Relaxed surfaces of VTi2C3 (P-3m1)

Miller indices refer to the conventional cell with roughly a = 3.0 Å, c = 7.4 Å. A slab's termination, or an adsorbate's site, needn't be the most stable one. Unless it was free, the lattice is the bulk crystal's, which may come from another functional.

A (01-12) slab (15 C, 10 Ti and 5 V atoms), relaxed in r2SCAN:
30
Lattice="3.0119 0 0 0 9.0492 0 0 0 23.2922" pbc="T T F"
C 0 3.009 7.321
Ti 1.506 4.546 7.431
C 0 6.111 7.361
C 0 8.992 7.396
Ti 1.506 1.479 7.467
V 1.506 7.558 7.578
C 1.506 1.463 9.525
Ti 0 2.983 9.545
C 1.506 4.518 9.486
C 1.506 7.584 9.482
V 0 0.035 9.588
Ti 0 6.025 9.551
C 0 0.037 11.622
V 1.506 1.504 11.646
C 0 6.028 11.646
Ti 1.506 7.566 11.637
C 0 2.97 11.67
Ti 1.506 4.491 11.655
Ti 0 0.024 13.747
V 0 2.972 13.704
Ti 0 6.031 13.741
C 1.506 1.544 13.767
C 1.506 4.473 13.81
C 1.506 7.539 13.807
V 1.506 4.499 15.714
Ti 1.506 1.528 15.825
C 0 3.065 15.896
C 0 5.946 15.931
Ti 1.506 7.511 15.861
C 0 9.047 15.971
